Relaxed point defects in KNbO3 (R3m)

Each is one defect in a periodic cell, named by the atoms that it adds and removes. Nearby atoms may have rearranged, and its site needn't be the most stable one. Unless it was free, the lattice is the bulk crystal's, which may come from another functional.

One O vacancy (K12Nb12O35, charge +2), loosely relaxed in r2SCAN:
59
Lattice="-5.6803 6.559 -4.6568 2.8401 8.1988 4.6568 5.6803 6.559 -4.6568" pbc="T T T"
O 1.367 12.353 -7.094
Nb 2.831 8.21 -5.77
Nb -0.03 13.154 -5.759
O -4.218 8.996 -4.772
O -1.408 9.001 -4.763
O 1.405 8.999 -4.762
O -0.011 11.487 -4.758
O 1.395 13.942 -4.752
O 2.836 16.379 -4.76
O 4.211 9.082 -4.678
K -2.801 11.477 -4.698
K 2.806 11.488 -4.73
K 0.027 16.391 -4.7
Nb 5.895 9.73 -3.669
Nb 2.96 14.724 -3.567
Nb 0.009 9.845 -3.463
Nb -2.907 4.968 -3.394
O 1.506 10.628 -2.465
O 2.909 13.016 -2.481
O -1.462 5.744 -2.412
O 1.383 5.683 -2.413
O 4.221 5.737 -2.429
K -2.805 8.201 -2.373
O 0 8.189 -2.419
K 2.819 8.161 -2.367
O 5.567 8.298 -2.403
O -1.409 10.639 -2.429
O 7.001 10.681 -2.411
K -0.014 13.114 -2.387
K 5.722 13.149 -2.368
O 1.449 15.525 -2.423
O 4.257 15.554 -2.428
K 2.854 18.037 -2.37
Nb 0.069 6.536 -1.178
Nb 0.174 16.297 -1.248
Nb -2.831 11.505 -1.146
Nb 2.706 11.578 -1.069
O 2.884 9.836 -0.193
O 4.274 12.247 -0.178
O -1.422 7.387 -0.116
O 1.395 7.361 -0.094
O 4.235 7.365 -0.077
O -1.437 12.291 -0.108
O 1.386 12.327 -0.06
O 7.108 12.288 -0.083
O -0.014 14.75 -0.115
O 5.673 14.759 -0.101
O -0.108 4.922 -0.012
K -0.004 9.842 -0.029
K 2.879 14.76 -0.03
Nb 2.848 8.239 1.2
Nb 5.718 13.085 1.176
O 2.83 6.565 2.225
O 4.256 9.029 2.227
O 1.434 9.057 2.234
O -0.038 11.496 2.233
O 5.673 11.457 2.217
K 2.838 11.474 2.283
K 2.83 8.188 4.605

One Nb vacancy (K12Nb11O36, charge -5), loosely relaxed in r2SCAN:
59
Lattice="-5.6803 6.559 -4.6568 2.8401 8.1988 4.6568 5.6803 6.559 -4.6568" pbc="T T T"
K -0.007 13.123 -9.239
O 1.487 12.26 -7.186
K 0.012 9.964 -6.987
Nb -2.838 8.212 -5.828
O 4.242 9.069 -4.775
K 2.712 11.549 -4.772
K -2.704 11.551 -4.756
K -0.001 16.258 -4.776
O -1.445 8.978 -4.709
O 1.435 8.974 -4.704
O 1.515 14.013 -4.656
O 2.852 16.433 -4.711
O -0.003 11.345 -4.643
Nb 0.035 9.894 -3.566
Nb -2.873 4.942 -3.488
Nb 2.876 4.928 -3.48
Nb 5.647 9.835 -3.522
Nb 2.753 14.719 -3.549
O 4.197 5.657 -2.501
O 5.679 8.328 -2.524
O 4.238 10.715 -2.454
K 0.002 13.1 -2.524
O -1.408 5.737 -2.443
O 1.412 5.711 -2.422
O 0.001 8.128 -2.408
O -1.442 10.596 -2.372
O 1.439 10.599 -2.371
O 2.866 13.139 -2.378
K 5.679 13.121 -2.387
O 1.441 15.618 -2.372
O 4.285 15.636 -2.392
K -2.98 8.135 -2.33
K 2.972 8.122 -2.337
Nb 0.001 6.605 -1.188
Nb -2.838 11.458 -1.194
Nb 2.841 11.475 -1.163
Nb 5.681 16.351 -1.241
O -0.006 4.953 -0.162
O 1.43 12.304 -0.16
O 0.006 14.745 -0.15
O 1.445 2.506 -0.113
O -1.398 7.396 -0.063
O 1.397 7.388 -0.058
K -0.001 9.839 -0.053
O 7.083 12.247 -0.116
O -1.404 12.285 -0.144
O 4.25 12.25 -0.119
O 5.668 14.729 -0.108
K 2.846 14.758 -0.051
O 4.16 7.446 0.002
O 2.817 9.862 -0.048
Nb 2.93 8.151 1.115
O 1.438 4.155 2.202
O 5.667 11.418 2.207
O 0.013 11.468 2.212
O 2.82 6.572 2.295
O 1.392 9.039 2.282
O 4.237 9.039 2.296
K 2.832 11.486 2.275

One interstitial O atom (K12Nb12O37, charge -2), loosely relaxed in r2SCAN:
61
Lattice="-5.6803 6.559 -4.6568 2.8401 8.1988 4.6568 5.6803 6.559 -4.6568" pbc="T T T"
O 1.39 12.343 -7.065
K 0.231 9.904 -6.972
Nb 2.818 8.176 -5.792
Nb 0.017 13.107 -5.844
O -1.436 9.1 -4.788
O 1.415 9.04 -4.693
O 4.261 9.065 -4.711
O 0.012 11.52 -4.704
K 2.853 11.489 -4.727
O 1.419 13.939 -4.736
O 2.816 16.425 -4.718
O -4.277 8.911 -4.589
K -2.785 11.625 -4.524
Nb 5.744 9.788 -3.572
Nb -0.027 9.861 -3.466
Nb 2.838 14.832 -3.537
Nb 2.822 4.677 -3.32
O 0.783 17.623 -3.012
O -1.441 5.789 -2.378
O 1.365 5.932 -2.449
K -2.829 8.219 -2.388
K 2.839 8.187 -2.384
O 5.611 8.199 -2.384
O -0.061 8.272 -2.382
O -1.418 10.692 -2.395
O 1.416 10.688 -2.388
O 4.254 10.681 -2.381
O 2.893 13.099 -2.401
K 0 13.176 -2.368
K 5.668 13.154 -2.366
O 4.265 15.594 -2.399
O 4.214 5.678 -2.347
O 1.457 15.432 -2.333
O 2.049 3.743 -1.74
Nb 0.028 16.679 -1.402
Nb 2.886 11.518 -1.259
Nb 0.027 6.534 -1.191
Nb -2.895 11.579 -1.157
K 5.63 9.743 -0.229
O 7.11 12.45 -0.178
O 0.007 4.943 -0.062
O -1.423 7.409 -0.062
O 4.26 7.404 -0.057
O 2.814 9.845 -0.085
O -1.431 12.31 -0.073
O 1.425 12.336 -0.086
O -0.001 14.781 -0.067
K 2.839 14.787 -0.05
O 5.676 14.806 -0.068
O 1.41 7.425 -0.045
K -0.011 9.885 -0.03
O 4.268 12.267 0.009
Nb 2.836 8.271 1.119
Nb 0.031 13.219 1.056
O 4.28 9.132 2.228
K 2.603 11.477 2.213
O 1.412 4.125 2.266
O 2.887 6.615 2.262
O 1.439 9.032 2.278
O -0.005 11.52 2.256
K 2.837 8.224 4.609

One interstitial Nb atom (K12Nb13O36, charge +5), loosely relaxed in r2SCAN:
61
Lattice="-5.6803 6.559 -4.6568 2.8401 8.1988 4.6568 5.6803 6.559 -4.6568" pbc="T T T"
O 1.41 12.264 -7.061
O -1.397 12.238 -7.012
Nb 0.093 12.974 -5.771
O -1.456 9.076 -4.79
O 1.412 9.054 -4.758
O -2.861 6.58 -4.667
O 4.244 9.109 -4.665
O -0.004 11.455 -4.693
O 1.477 13.812 -4.731
O 2.522 16.552 -4.695
O 2.811 6.696 -4.629
K -2.858 11.455 -4.636
K 2.859 11.453 -4.635
K -0.045 15.606 -4.352
Nb -0.002 9.65 -3.636
Nb 5.706 9.704 -3.554
Nb 2.873 14.75 -3.456
Nb -2.809 4.891 -3.398
Nb 2.816 5.219 -3.373
K 5.656 13.389 -2.612
O -1.432 5.765 -2.363
O 0.007 8.184 -2.446
O 5.687 8.219 -2.385
O -1.415 10.61 -2.373
O 1.447 10.644 -2.386
K 0.018 13.035 -2.359
O 2.843 13.151 -2.446
O 4.256 15.644 -2.408
K 2.8 18.013 -2.404
O 1.399 5.705 -2.285
K -2.863 8.213 -2.336
K 2.862 8.274 -2.31
O 1.402 15.535 -2.309
O 6.941 10.794 -2.205
O 4.457 10.748 -2.113
Nb 2.655 11.43 -1.206
Nb -2.596 11.459 -1.227
Nb -0.021 16.217 -1.151
Nb 5.738 16.397 -1.227
Nb -0.088 6.547 -1.106
Nb 5.761 11.324 -0.637
O 7.034 12.656 -0.381
O 4.358 12.575 -0.34
O 1.447 2.57 -0.056
O 4.175 7.239 -0.075
O -1.45 7.525 -0.103
O 1.394 7.478 -0.075
K 2.829 14.744 -0.05
O -0.048 5.025 0.008
K 0.026 9.835 -0.042
O 2.963 9.927 -0.011
O -1.395 12.296 -0.039
O 1.455 12.345 -0.036
K -2.817 14.764 -0.035
Nb 2.816 8.096 1.1
O 5.709 11.394 1.451
O 2.855 6.545 2.223
O 1.42 9.044 2.315
O 0.033 11.497 2.277
K 2.898 11.459 2.282
O 4.232 8.997 2.358

O in place of one K atom (K11Nb12O37, charge +1), loosely relaxed in r2SCAN:
60
Lattice="-5.6803 6.559 -4.6568 2.8401 8.1988 4.6568 5.6803 6.559 -4.6568" pbc="T T T"
O 1.443 12.292 -7.063
O 0.052 14.79 -7.019
Nb -0.128 13.124 -5.917
Nb -2.894 8.2 -5.788
O -1.412 9.007 -4.781
O 1.479 8.983 -4.755
O 0.031 11.457 -4.763
O 1.417 13.915 -4.751
O 2.874 16.398 -4.756
O 4.351 8.661 -4.713
O -4.21 9.032 -4.725
K 2.819 11.494 -4.707
O 1.444 18.822 -4.708
O 4.553 7.213 -4.483
Nb 2.687 14.695 -3.573
Nb -2.873 5.064 -3.515
Nb -0.046 9.884 -3.516
Nb 5.75 9.902 -3.422
O 1.44 5.751 -2.479
O 4.266 10.645 -2.478
O -1.426 5.747 -2.446
O 4.231 5.686 -2.357
K -2.841 8.229 -2.355
O -0.003 8.188 -2.444
K 2.816 8.212 -2.382
O -1.41 10.654 -2.434
O 1.423 10.656 -2.419
K -0.029 13.118 -2.391
O 2.845 13.119 -2.445
K 5.685 13.133 -2.388
O 4.249 15.538 -2.392
O 1.422 15.577 -2.435
K 2.79 18.056 -2.383
Nb 5.511 16.489 -1.417
Nb -0.003 6.603 -1.157
Nb 2.778 11.466 -1.175
Nb -2.814 11.545 -1.074
O -0.037 4.837 -0.156
O 4.314 12.393 -0.151
O 1.428 7.347 -0.111
O -1.397 7.361 -0.086
O 4.274 7.368 -0.09
K -0.004 9.831 -0.112
K 5.656 9.83 -0.051
O 2.894 9.859 -0.12
O -1.362 12.261 -0.073
O 1.453 12.288 -0.084
O 0.041 14.745 -0.12
K 2.817 14.769 -0.062
O 6.05 14.848 -0.085
K 2.828 4.937 -0.027
Nb 2.83 8.205 1.245
Nb 5.62 13.029 1.177
O 1.376 9.055 2.122
O 2.845 6.554 2.23
O 4.263 9.044 2.221
O 5.655 11.463 2.224
O 1.429 4.138 2.251
O 0.039 11.513 2.262
K 2.814 11.471 2.283

O in place of one K atom (K11Nb12O37, charge -1), loosely relaxed in r2SCAN:
60
Lattice="-5.6803 6.559 -4.6568 2.8401 8.1988 4.6568 5.6803 6.559 -4.6568" pbc="T T T"
O 1.456 12.275 -7.042
O 0.104 14.776 -6.965
Nb -0.051 13.09 -5.854
Nb -2.876 8.239 -5.831
O 4.38 9.402 -5.024
O -1.395 8.991 -4.758
O 1.491 8.998 -4.752
O 0.018 11.45 -4.773
O 2.852 16.38 -4.773
O -4.219 9.01 -4.71
K 2.812 11.501 -4.688
O -1.394 13.897 -4.741
O 1.439 13.901 -4.71
K 0.01 16.376 -4.674
O 1.427 18.797 -4.726
O 4.229 8.021 -4.502
Nb -2.856 4.985 -3.494
Nb -0.024 9.821 -3.477
Nb 2.789 14.733 -3.524
Nb 5.743 9.805 -3.415
O 0.027 8.175 -2.456
O 4.258 10.575 -2.452
O -1.407 5.699 -2.411
O 1.438 5.684 -2.416
O 4.254 5.751 -2.426
K -2.82 8.177 -2.361
O -1.417 10.627 -2.43
O 1.411 10.645 -2.434
K 0.001 13.114 -2.372
O 2.89 13.087 -2.422
K 5.681 13.094 -2.391
O 1.458 15.542 -2.408
O 4.277 15.564 -2.43
O 0.017 17.981 -2.408
K 2.824 18.037 -2.38
K 2.795 8.187 -2.319
Nb 2.833 11.458 -1.161
Nb 5.631 16.403 -1.25
Nb 0.02 6.524 -1.124
Nb -2.816 11.543 -1.116
O 5.47 14.559 -0.191
O 0.061 4.94 -0.058
K 2.853 4.908 -0.055
O -1.393 7.368 -0.105
O 1.44 7.363 -0.111
K -0.002 9.821 -0.069
O 2.847 9.778 -0.117
O 4.269 12.171 -0.085
O -1.399 12.278 -0.114
O 1.448 12.26 -0.099
O 0.051 14.722 -0.102
K 2.807 14.746 -0.054
Nb 5.676 13.186 1.084
Nb 2.838 8.204 1.216
O 1.408 4.109 2.234
O 2.836 6.503 2.194
O 1.41 9.007 2.171
O 4.281 8.994 2.223
O -0.042 11.446 2.157
K 2.904 11.486 2.192

O in place of one K atom (K11Nb12O37, charge -3), loosely relaxed in r2SCAN:
60
Lattice="-5.6803 6.559 -4.6568 2.8401 8.1988 4.6568 5.6803 6.559 -4.6568" pbc="T T T"
O 1.392 12.179 -6.891
Nb -0.032 13.073 -5.969
O -1.504 8.908 -4.664
O 1.365 9.013 -4.729
O 4.225 9.043 -4.707
O -0.087 11.444 -4.72
K 2.788 11.459 -4.733
O 1.388 13.937 -4.707
O 2.857 16.416 -4.741
O -3.921 6.936 -4.191
Nb -0.083 9.788 -3.599
Nb 5.602 9.774 -3.577
Nb 2.706 14.835 -3.528
K -0.094 13.005 -2.572
O -1.492 5.821 -2.482
O 1.401 15.712 -2.499
O 1.381 5.745 -2.394
O 4.231 5.762 -2.377
O -0.004 8.226 -2.364
K 2.794 8.178 -2.43
O -1.45 10.649 -2.402
O 1.399 10.64 -2.414
O 4.252 10.669 -2.413
O 2.789 13.127 -2.386
K 5.621 13.13 -2.386
O 4.235 15.551 -2.406
K 2.811 18.044 -2.408
O 5.683 8.235 -2.348
K -2.883 8.297 -2.268
Nb -2.928 11.535 -1.263
Nb 5.672 16.41 -1.3
Nb -0.13 6.538 -1.23
Nb 2.73 11.514 -1.241
Nb -0.186 16.124 -1.03
O 0.695 14.36 -0.651
O 1.377 2.681 -0.118
K 2.788 4.904 -0.094
O -0.086 4.968 -0.076
O -1.451 7.381 -0.086
O 1.394 7.376 -0.067
O 4.23 7.369 -0.075
O 2.866 9.798 -0.093
K -0.059 9.866 -0.068
K 5.613 9.852 -0.056
O -1.391 12.302 -0.092
O 4.251 12.291 -0.086
O 7.099 12.282 -0.058
O 5.665 14.769 -0.076
O 1.426 12.153 -0.016
K 3.016 14.774 -0.029
Nb -0.147 13.403 0.874
Nb 2.784 8.189 1.035
Nb 5.62 13.066 1.124
O 2.834 6.545 2.227
O 1.404 9.025 2.212
O 1.395 4.144 2.276
O 4.27 9.007 2.25
O -0.024 11.447 2.292
K 2.79 11.473 2.251
O 5.653 11.52 2.251

O in place of one K atom (K11Nb12O37, charge +2, atomic moments summing to 0.9 μB), loosely relaxed in r2SCAN:
60
Lattice="-5.6803 6.559 -4.6568 2.8401 8.1988 4.6568 5.6803 6.559 -4.6568" pbc="T T T"
O 1.442 12.293 -7.061
O 0.036 14.774 -7.034
Nb -0.131 13.171 -5.966
Nb -2.912 8.174 -5.796
O -1.395 8.988 -4.772
O 0.038 11.432 -4.766
O 1.404 13.901 -4.763
O 2.865 16.407 -4.753
O 4.398 8.596 -4.744
O 1.544 8.944 -4.737
O -4.21 9.008 -4.705
K 2.826 11.487 -4.714
O 1.451 18.852 -4.698
O 4.479 7.264 -4.353
Nb -0.071 9.922 -3.57
Nb 2.659 14.672 -3.583
Nb -2.868 5.085 -3.518
Nb 5.796 9.985 -3.438
O 1.462 5.762 -2.481
O 4.269 10.612 -2.48
O -1.421 5.735 -2.434
O 4.234 5.696 -2.371
K -2.84 8.244 -2.355
O 0.004 8.169 -2.425
O 1.429 10.648 -2.412
O -1.403 10.654 -2.439
K -0.033 13.105 -2.397
O 2.846 13.119 -2.447
K 5.673 13.134 -2.404
O 4.223 15.539 -2.418
O 1.408 15.572 -2.443
K 2.773 18.06 -2.379
K 2.787 8.24 -2.324
Nb 5.48 16.499 -1.504
Nb -0.011 6.665 -1.201
Nb 2.749 11.448 -1.186
Nb -2.8 11.548 -1.046
O 4.332 12.396 -0.154
O -0.031 4.806 -0.15
O 1.422 7.345 -0.083
O -1.402 7.357 -0.086
O 4.268 7.366 -0.078
K -0.004 9.831 -0.134
K 5.645 9.828 -0.058
O 2.889 9.866 -0.094
O -1.347 12.262 -0.065
O 1.458 12.294 -0.081
O 0.054 14.738 -0.122
K 2.828 14.764 -0.066
O 6.119 14.869 -0.083
K 2.834 4.952 -0.043
Nb 2.83 8.179 1.232
Nb 5.607 12.973 1.192
O 2.846 6.56 2.247
O 4.255 9.04 2.24
O 1.366 9.051 2.163
O 5.644 11.443 2.248
O 0.037 11.522 2.246
O 1.445 4.162 2.267
K 2.818 11.48 2.262

O in place of one K atom (K11Nb12O37, charge -2, atomic moments summing to 0.9 μB), loosely relaxed in r2SCAN:
60
Lattice="-5.6803 6.559 -4.6568 2.8401 8.1988 4.6568 5.6803 6.559 -4.6568" pbc="T T T"
O 1.39 12.164 -6.893
Nb -0.049 13.072 -5.955
O -1.49 8.936 -4.683
O 1.378 9.026 -4.737
O 4.225 9.052 -4.722
O -0.079 11.46 -4.711
K 2.788 11.467 -4.716
O 1.393 13.935 -4.712
O 2.848 16.41 -4.74
O -3.807 6.881 -4.245
Nb -0.082 9.798 -3.592
Nb 5.589 9.785 -3.577
Nb 2.71 14.83 -3.55
O -1.478 5.799 -2.458
K -0.093 13.028 -2.546
O 1.399 15.687 -2.481
O 1.391 5.738 -2.398
O 4.232 5.752 -2.379
O -0.004 8.216 -2.378
K 2.795 8.18 -2.43
O 5.706 8.213 -2.387
O -1.447 10.65 -2.4
O 1.401 10.647 -2.404
O 4.251 10.659 -2.41
O 2.792 13.133 -2.371
K 5.62 13.133 -2.39
O 4.24 15.57 -2.406
K 2.79 18.034 -2.401
K -2.871 8.281 -2.289
Nb -2.937 11.534 -1.271
Nb 5.659 16.397 -1.29
Nb -0.122 6.539 -1.226
Nb 2.733 11.511 -1.241
Nb -0.178 16.251 -1.114
O 0.573 14.407 -0.565
O 1.383 2.666 -0.138
K 2.79 4.916 -0.089
O -0.069 4.965 -0.068
O -1.448 7.379 -0.079
O 1.398 7.379 -0.067
O 4.235 7.38 -0.083
K -0.06 9.847 -0.081
O 2.864 9.808 -0.088
K 5.618 9.847 -0.073
O -1.401 12.278 -0.075
O 4.252 12.292 -0.08
O 7.09 12.279 -0.063
O 5.657 14.771 -0.079
O 1.42 12.171 -0.01
K 2.97 14.777 -0.041
Nb 2.776 8.195 1.039
Nb -0.139 13.245 0.985
Nb 5.616 13.078 1.113
O 2.84 6.555 2.234
O 1.396 9.04 2.213
O 4.267 9.025 2.242
K 2.788 11.48 2.249
O 1.398 4.134 2.265
O -0.022 11.484 2.261
O 5.657 11.495 2.261

O in place of one Nb atom (K12Nb11O37, charge -1), loosely relaxed in r2SCAN:
60
Lattice="-5.6803 6.559 -4.6568 2.8401 8.1988 4.6568 5.6803 6.559 -4.6568" pbc="T T T"
K -0.006 13.124 -9.237
K -0.02 9.955 -7.052
O 1.515 12.195 -7.122
Nb 2.755 8.338 -5.853
O -0.214 12.987 -5.293
O 4.247 9.02 -4.776
O -1.404 9.121 -4.776
O 1.376 9.14 -4.781
O -0.113 11.771 -4.76
O -1.22 13.696 -4.775
K 2.772 11.567 -4.747
K 0.017 16.324 -4.747
O 2.888 16.437 -4.731
O 1.558 13.985 -4.629
Nb 2.838 5.031 -3.548
Nb 5.654 9.758 -3.458
Nb 2.819 14.788 -3.52
Nb -0.053 9.741 -3.404
O 4.149 5.617 -2.452
O 5.672 8.264 -2.456
O 1.381 10.701 -2.51
O 4.234 10.667 -2.479
O -1.373 15.505 -2.464
O 1.378 5.736 -2.444
O -1.39 5.765 -2.414
K 2.931 8.148 -2.358
O 0.026 8.196 -2.418
O -1.425 10.644 -2.432
K 0.041 13.142 -2.35
O 2.898 13.131 -2.365
K 5.661 13.119 -2.374
O 1.495 15.624 -2.361
O 4.316 15.594 -2.381
K -2.974 8.127 -2.317
Nb -0.017 16.483 -1.255
Nb -0.027 6.469 -1.156
Nb -2.881 11.506 -1.195
Nb 2.865 11.509 -1.199
O 1.429 2.448 -0.132
O 0.01 4.926 -0.118
K 2.809 4.91 -0.073
O 1.514 7.344 -0.11
O -1.334 7.423 -0.064
O 2.9 9.716 -0.138
O 1.467 12.199 -0.108
O 4.261 12.195 -0.108
O -1.404 12.307 -0.145
O 7.094 12.292 -0.131
O 0.06 14.773 -0.111
K 2.826 14.759 -0.067
O 5.646 14.779 -0.105
K -0.004 9.865 -0.044
Nb -0.052 13.21 1.094
Nb 2.727 8.257 1.208
O 1.439 4.117 2.22
O 2.878 6.549 2.199
O 0.056 11.436 2.209
O 5.643 11.417 2.192
O 1.443 9.006 2.275
K 2.829 11.496 2.251

O in place of one Nb atom (K12Nb11O37, charge -3), loosely relaxed in r2SCAN:
60
Lattice="-5.6803 6.559 -4.6568 2.8401 8.1988 4.6568 5.6803 6.559 -4.6568" pbc="T T T"
K -0.027 13.104 -9.225
O -1.451 12.016 -7.231
O 1.516 12.25 -7.154
K 0.001 9.929 -6.994
O -0.807 13.852 -6.047
K -2.726 11.541 -4.796
K 2.668 11.576 -4.776
O -4.278 8.928 -4.659
O -1.456 8.965 -4.685
O 1.44 8.981 -4.721
O 4.297 8.961 -4.709
O -0.022 11.368 -4.653
O 1.591 14.019 -4.665
O -1.195 14.221 -4.695
K 0.055 16.442 -4.667
O 2.894 16.449 -4.698
Nb -0.057 9.94 -3.574
Nb 5.623 9.915 -3.566
Nb 2.759 14.719 -3.511
O 4.226 10.693 -2.482
O -2.763 13.074 -2.478
K 0.018 13.114 -2.511
O -1.381 5.721 -2.385
O 1.409 5.695 -2.402
O 0.043 8.133 -2.376
K 2.759 8.234 -2.433
O -1.441 10.578 -2.365
O 1.421 10.62 -2.391
O 2.887 13.141 -2.359
K 5.67 13.118 -2.392
O -1.422 15.529 -2.375
O 4.357 15.62 -2.407
K -2.984 8.126 -2.32
O 1.466 15.628 -2.346
O 5.61 8.344 -2.154
Nb -0.056 6.613 -1.252
Nb -2.868 11.44 -1.188
Nb 2.81 11.455 -1.171
Nb -0.033 16.415 -1.192
Nb 5.614 16.428 -1.218
O 7.081 12.262 -0.191
O 0.021 4.874 -0.074
O 1.518 7.322 -0.091
K -0.005 9.84 -0.063
O 2.809 9.824 -0.071
O 4.271 12.188 -0.129
O -1.396 12.286 -0.129
O 1.465 12.288 -0.115
O 0.051 14.715 -0.123
O 5.66 14.731 -0.108
K 2.818 14.751 -0.057
O -1.322 7.377 -0.025
Nb -0.076 13.147 1.11
Nb 5.647 13.159 1.121
Nb 2.799 8.188 1.158
O 1.433 4.069 2.22
O 0.081 11.448 2.25
O 1.464 8.978 2.26
O 5.599 11.396 2.262
K 2.827 11.471 2.269

O in place of one Nb atom (K12Nb11O37, charge -5), loosely relaxed in r2SCAN:
60
Lattice="-5.6803 6.559 -4.6568 2.8401 8.1988 4.6568 5.6803 6.559 -4.6568" pbc="T T T"
K 0 13.117 -9.254
O -1.389 12.079 -7.345
O 1.514 12.262 -7.148
K 0.016 9.936 -6.987
Nb -2.854 8.225 -5.832
O -0.914 13.582 -5.619
O 4.249 9.085 -4.8
K -2.673 11.583 -4.796
K 2.717 11.558 -4.765
K -0.012 16.21 -4.803
O -1.423 8.976 -4.7
O 1.448 8.956 -4.687
O 0.082 11.305 -4.652
O 1.558 14.001 -4.654
O 2.862 16.42 -4.717
Nb -2.882 4.95 -3.483
Nb -0.027 9.905 -3.535
Nb 5.663 9.87 -3.548
Nb 2.758 14.721 -3.532
O 5.84 8.306 -2.695
K 0.011 13.103 -2.47
O -1.382 5.742 -2.445
O 1.46 5.722 -2.4
O 0.062 8.126 -2.417
K 2.93 8.147 -2.383
O -1.432 10.615 -2.373
O 1.447 10.584 -2.362
O 4.255 10.664 -2.432
O 2.885 13.121 -2.378
K 5.651 13.12 -2.386
O 1.448 15.603 -2.367
O 4.296 15.648 -2.4
K -2.946 8.139 -2.328
Nb 0.008 6.617 -1.183
Nb 2.822 11.449 -1.167
Nb -2.879 11.465 -1.173
Nb 5.626 16.393 -1.188
O 1.499 2.595 -0.164
O 0.03 4.958 -0.181
O 7.02 12.167 -0.17
O 1.43 12.301 -0.159
O -1.371 7.404 -0.059
O 4.248 12.239 -0.139
O -1.42 12.289 -0.121
K 2.832 14.746 -0.05
O 5.666 14.725 -0.135
O 0.007 14.756 -0.133
O 1.414 7.391 -0.04
K -0.016 9.853 -0.038
O 2.823 9.857 -0.025
O 4.139 7.461 0.169
Nb 5.675 13.097 1.145
Nb 2.813 8.213 1.247
O 1.463 4.168 2.169
O 5.674 11.386 2.166
O 0.022 11.465 2.213
O 1.381 9.045 2.28
K 2.823 11.51 2.27
O 2.795 6.59 2.359
O 4.209 9.054 2.362

O in place of one Nb atom (K12Nb11O37, charge -2, atomic moments summing to 0.9 μB), loosely relaxed in r2SCAN:
60
Lattice="-5.6803 6.559 -4.6568 2.8401 8.1988 4.6568 5.6803 6.559 -4.6568" pbc="T T T"
K -0.01 13.126 -9.239
O 1.516 12.2 -7.127
K -0.021 9.976 -7.034
Nb 2.755 8.327 -5.863
O -0.301 12.926 -5.293
O 4.271 9.021 -4.777
O -1.412 9.095 -4.751
O 1.388 9.139 -4.777
K 2.737 11.583 -4.753
K 0.012 16.29 -4.755
O -0.165 11.689 -4.72
O -1.301 13.688 -4.745
O 2.902 16.466 -4.706
O 1.615 14.036 -4.633
Nb 2.823 5.023 -3.555
Nb 5.648 9.755 -3.473
Nb 2.807 14.794 -3.528
Nb -0.056 9.766 -3.416
O 4.162 5.609 -2.52
O 5.671 8.271 -2.459
O 1.388 10.685 -2.486
O 4.233 10.672 -2.486
O -1.368 15.509 -2.453
O 1.381 5.74 -2.445
O -1.385 5.778 -2.423
O 0.038 8.209 -2.427
O -1.428 10.626 -2.403
K 0.037 13.142 -2.375
O 2.906 13.134 -2.355
K 5.666 13.124 -2.381
O 4.376 15.619 -2.392
K -2.977 8.131 -2.319
K 2.942 8.131 -2.349
O 1.503 15.638 -2.341
Nb -0.014 16.476 -1.253
Nb -0.032 6.488 -1.153
Nb -2.887 11.504 -1.192
Nb 2.862 11.508 -1.212
O 1.435 2.448 -0.123
O 0.013 4.935 -0.124
K 2.804 4.908 -0.081
O -1.315 7.432 -0.064
O 1.501 7.35 -0.102
O 2.903 9.719 -0.136
O 1.469 12.205 -0.11
O 4.261 12.179 -0.115
O -1.397 12.316 -0.146
O 7.078 12.278 -0.14
O 0.065 14.766 -0.118
K 2.828 14.766 -0.071
O 5.642 14.781 -0.111
K 0.002 9.868 -0.041
Nb -0.05 13.206 1.093
Nb 2.752 8.243 1.192
O 1.445 4.114 2.216
O 2.863 6.55 2.225
O 5.641 11.416 2.198
O 0.079 11.457 2.216
O 1.473 9.012 2.269
K 2.834 11.498 2.251

O in place of one Nb atom (K12Nb11O37, charge -4, atomic moments summing to 0.9 μB), loosely relaxed in r2SCAN:
60
Lattice="-5.6803 6.559 -4.6568 2.8401 8.1988 4.6568 5.6803 6.559 -4.6568" pbc="T T T"
O 1.521 12.245 -7.135
K -0.027 9.967 -6.99
O -1.103 13.722 -5.583
O 4.267 9.074 -4.816
K -2.731 11.54 -4.786
K 2.664 11.563 -4.776
K 0.007 16.284 -4.785
O -1.433 8.959 -4.688
O 1.43 8.971 -4.709
O 1.583 14.006 -4.691
O 2.875 16.446 -4.706
K 5.654 6.574 -4.585
O 0.04 11.333 -4.623
O -1.192 13.932 -4.243
Nb 5.613 9.838 -3.58
Nb 2.747 14.74 -3.552
Nb -0.081 9.899 -3.55
O 4.228 5.578 -2.594
O 5.776 8.354 -2.573
O 1.413 5.719 -2.455
K 2.82 8.201 -2.459
O 4.248 10.71 -2.498
O -1.396 5.733 -2.402
K -2.979 8.133 -2.36
O 0.087 8.148 -2.369
O -1.439 10.607 -2.354
O 1.446 10.597 -2.355
O 2.87 13.132 -2.358
K 5.645 13.11 -2.405
O 1.468 15.61 -2.369
O 4.338 15.614 -2.423
K 0.082 13.04 -2.335
Nb -0.089 6.558 -1.255
Nb -2.926 11.456 -1.226
Nb 2.834 11.465 -1.202
Nb -0.056 16.418 -1.24
Nb 5.576 16.438 -1.218
O 7.073 12.244 -0.15
O 1.474 2.516 -0.129
O 0.133 4.981 -0.139
O 1.53 7.37 -0.076
K -0.029 9.837 -0.079
O 2.944 9.759 -0.087
O 1.497 12.226 -0.066
O 4.287 12.198 -0.148
O -1.396 12.282 -0.121
O 0.058 14.724 -0.124
K 2.815 14.75 -0.061
O 5.68 14.741 -0.148
O -1.335 7.393 -0.037
Nb -0.115 13.136 1.089
Nb 5.669 13.157 1.127
Nb 2.708 8.219 1.169
O 1.461 4.155 2.196
O 5.686 11.409 2.194
O 0.032 11.452 2.222
K 2.83 11.498 2.247
O 2.856 6.586 2.293
O 1.435 9.045 2.284
O 4.241 9.025 2.328
